Relaxed structures from a DFT study of the aqueous equilibrium [WOF3(OH)(H2O)] ⇌ [WO2F3(H2O)]⁻ + H⁺

They can include metastable forms and fragments. Learned potentials proposed many of the starting structures.

A dissolved species (3 F, 3 H, 3 O and 1 W atoms, singlet), relaxed in B3LYP-D4 in a continuum of water:
10
pbc="F F F"
W 0.79 -0.233 -0.294
F 1.552 1.284 0.586
F 0.258 1.028 -1.615
F 1.046 -1.089 1.384
O 2.145 -0.863 -1.107
O -0.491 -1.479 -0.825
O -1.015 0.684 0.844
H -1.431 -1.524 -0.575
H -1.906 0.582 0.469
H -0.947 1.61 1.133

A dissolved species (3 F, 3 H, 3 O and 1 W atoms, singlet), relaxed in B3LYP-D4 in a continuum of water:
10
pbc="F F F"
W 0.803 -0.405 -0.019
F 0.318 -0.809 1.771
F 1.791 1.028 0.777
F 0.96 0.622 -1.608
O 2.056 -1.529 -0.254
O -0.882 1.173 0.335
O -0.601 -1.427 -0.716
H -1.313 1.553 -0.45
H -1.605 0.928 0.938
H -1.527 -1.132 -0.775

A dissolved species with 12 outer waters (3 F, 27 H, 15 O and 1 W atoms, singlet), relaxed in B3LYP-D4 in a continuum of water:
46
pbc="F F F"
W 1.6 -1.681 -0.622
F 2.627 -0.35 0.319
F 1.291 -0.291 -1.903
F 1.659 -2.578 1.054
O 2.886 -2.453 -1.442
O 0.208 -2.751 -1.196
O -0.072 -0.499 0.372
H -0.733 -2.865 -0.765
H -0.57 -0.957 1.11
H -0.78 -0.194 -0.272
O -1.327 3.023 -1.069
H -0.349 2.947 -1.139
H -1.634 2.096 -1.187
O -1.38 3.385 1.652
H -2.174 2.967 2.019
H -1.465 3.284 0.669
O 3.835 3.896 -1.453
H 2.983 3.425 -1.295
H 3.575 4.783 -1.742
O -1.418 -1.765 2.278
H -2.132 -1.228 2.655
H -0.741 -1.872 3.005
O -1.936 0.314 -1.328
H -1.775 0.022 -2.268
H -2.824 0 -1.098
O 1.86 0.448 3.824
H 1.828 1.014 4.61
H 1.496 1.002 3.089
O -0.153 -2.801 -3.998
H -0.722 -3.538 -4.268
H 0.006 -2.939 -3.042
O 0.869 1.783 1.639
H 0.069 2.347 1.773
H 0.524 0.964 1.216
O -2.011 -3.133 -0.046
H -1.887 -2.723 0.843
H -2.742 -2.643 -0.456
O -1.402 -0.359 -3.871
H -2.179 -0.368 -4.45
H -0.994 -1.256 -3.967
O 1.464 2.529 -0.989
H 1.378 2.328 -0.027
H 1.491 1.653 -1.413
O 0.526 -1.925 4.108
H 0.225 -1.984 5.027
H 1 -1.055 4.045

A dissolved species with 12 outer waters (3 F, 27 H, 15 O and 1 W atoms, singlet), relaxed in B3LYP-D4 in a continuum of water:
46
pbc="F F F"
W 1.05 0.345 -3.236
F 2.256 1.836 -3.501
F -0.31 1.685 -3.102
F 2.669 -0.609 -2.915
O 0.801 -0.035 -4.888
O 0.064 -0.996 -2.456
O 1.375 1.035 -1.101
H 0.22 -1.465 -1.514
H 1.925 0.427 -0.537
H 0.537 1.201 -0.575
O -2.69 2.005 -1.69
H -2.049 2.267 -2.375
H -3.39 2.676 -1.708
O 2.454 0.164 2.988
H 2.553 1.137 2.858
H 1.505 0.059 3.242
O 2.467 2.916 2.557
H 1.481 2.975 2.535
H 2.751 3.127 1.655
O -0.849 1.448 0.304
H -1.106 0.562 0.671
H -1.567 1.7 -0.32
O -0.257 0.133 3.627
H -0.718 -0.322 2.887
H -0.353 1.086 3.414
O -2.855 -0.734 -2.271
H -2.9 0.231 -2.095
H -1.902 -0.906 -2.395
O 2.665 -0.714 0.488
H 3.579 -0.985 0.312
H 2.628 -0.417 1.445
O 0.511 -2.117 -0.284
H 0.641 -3.094 -0.398
H 1.371 -1.731 0.031
O -0.275 2.77 2.586
H -0.869 3.509 2.783
H -0.563 2.409 1.707
O -3.682 -1.834 0.1
H -3.429 -1.452 -0.779
H -4.502 -1.381 0.345
O -1.389 -1.002 1.353
H -0.727 -1.506 0.825
H -2.267 -1.303 1.013
O 0.762 -4.785 -0.644
H 0.815 -5.283 0.187
H 1.568 -5.03 -1.128

A dissolved species (3 F, 2 H, 3 O and 1 W atoms, charge -1, singlet), relaxed in B3LYP-D4 in a continuum of water:
9
pbc="F F F"
W -0.068 -0.666 -0.532
F -1.349 0.798 -0.992
F -1.549 -1.244 0.564
F 1.189 0.522 -1.397
O 0.12 0.942 1.196
O -0.329 -1.732 -1.871
O 1.141 -1.48 0.429
H 0.989 1.009 1.625
H -0.144 1.851 0.978

A dissolved species (3 F, 2 O and 1 W atoms, charge -1, singlet), relaxed in B3LYP-D4 in a continuum of water:
6
pbc="F F F"
W -0.024 -0.082 0.04
F 0.486 1.619 -0.769
F -0.802 1.127 1.327
F 0.91 -0.738 -1.518
O -1.487 -0.954 -0.267
O 0.917 -0.972 1.188

A dissolved species (3 F, 2 H, 3 O and 1 W atoms, charge -1, singlet), relaxed in B3LYP-D4 in a continuum of water:
9
pbc="F F F"
W -0.452 -0.061 -0.03
F -1.134 -1.131 1.443
F 1.024 0.403 1.276
F -1.431 1.336 0.904
O 0.693 -1.513 -0.521
O -1.674 -0.456 -1.178
O 0.358 1.281 -1.131
H 1.51 -1.632 -0.007
H 1.106 1.774 -0.756

A dissolved species (3 F, 2 H, 3 O and 1 W atoms, charge -1, singlet), relaxed in B3LYP-D4 in a continuum of water:
9
pbc="F F F"
W -0.091 -0.136 -0.251
F 0.685 -0.857 -1.893
F -1.677 -1.045 -0.944
F 0.367 -1.926 0.528
O -0.478 1.407 -0.908
O 1.672 0.322 0.348
O -0.993 0.106 1.423
H 2.012 1.207 0.139
H -1.498 0.923 1.558

A dissolved species with 12 outer waters (3 F, 26 H, 15 O and 1 W atoms, charge -1, singlet), relaxed in B3LYP-D4 in a continuum of water:
45
pbc="F F F"
W 1.434 1.78 -1.384
F 1.994 2.507 0.318
F -0.415 2.268 -0.616
F 0.33 0.74 -2.589
O 1.034 -0.029 -0.041
O 2.927 0.967 -1.757
O 1.531 3.223 -2.331
H 1.13 -0.95 -0.449
H 0.206 -0.044 0.482
O 1.386 -2.449 -0.98
H 1.817 -2.905 -0.216
H 0.524 -2.901 -1.157
O -2.632 3.271 -1.837
H -1.801 2.978 -1.406
H -2.914 4.049 -1.331
O 3.164 -0.691 1.768
H 2.85 -0.419 2.663
H 2.48 -0.343 1.161
O -1.887 -0.748 -1.499
H -1.176 -0.281 -1.977
H -1.74 -0.492 -0.565
O -4.138 0.959 -1.458
H -3.418 0.307 -1.606
H -3.69 1.826 -1.593
O 3.178 -1.62 -2.933
H 3.226 -0.696 -2.621
H 2.538 -2.023 -2.305
O 0.478 1.879 2.739
H -0.258 1.37 2.336
H 1.021 2.144 1.974
O -4.187 0.529 1.251
H -4.566 1.293 1.711
H -4.269 0.74 0.284
O -1.106 -3.387 -1.611
H -1.562 -3.877 -0.91
H -1.481 -2.473 -1.574
O 2.79 -3.333 1.2
H 2.95 -2.401 1.506
H 2.261 -3.743 1.9
O 2.131 0.231 4.169
H 1.479 0.82 3.71
H 1.592 -0.435 4.623
O -1.458 0.538 1.123
H -2.432 0.512 1.299
H -1.323 1.307 0.53

A dissolved species with 12 outer waters (3 F, 26 H, 15 O and 1 W atoms, charge -1, singlet), relaxed in B3LYP-D4 in a continuum of water:
45
pbc="F F F"
W 0.176 1.519 -1.086
F 1.524 1.716 0.266
F -0.922 2.616 0.163
F -1.522 1.221 -1.941
O -0.662 0.034 0.439
O 0.931 0.114 -1.827
O 0.719 2.843 -2.078
H -0.297 -0.892 0.464
H -0.655 0.351 1.393
O -0.237 -2.028 -3.166
H 0.204 -1.308 -2.665
H -0.514 -2.683 -2.487
O -1.191 -3.788 -1.234
H -1.157 -4.75 -1.351
H -2.153 -3.55 -1.129
O -0.592 0.858 2.95
H -0.73 0.131 3.575
H 0.337 1.179 3.121
O -3.732 -2.94 -0.958
H -4.238 -3.457 -0.313
H -3.639 -2.04 -0.55
O 0.238 -2.498 0.644
H -0.275 -3.06 0.006
H 0.064 -2.86 1.525
O -3.408 -0.444 0.109
H -3.753 -0.415 1.014
H -2.448 -0.247 0.202
O -2.692 -1.086 -4.018
H -3.056 -1.802 -4.559
H -1.807 -1.419 -3.728
O 1.721 5.016 -0.519
H 2.618 5.189 -0.845
H 1.379 4.305 -1.102
O 3.611 0.052 1.925
H 4.061 -0.588 2.496
H 3.255 -0.482 1.17
O 1.92 1.775 3.32
H 1.915 2.64 2.848
H 2.509 1.185 2.794
O 1.715 4.308 2.172
H 1.746 4.529 1.21
H 2.269 4.977 2.6
O 2.653 -1.439 -0.187
H 1.885 -1.937 0.171
H 2.227 -0.845 -0.838
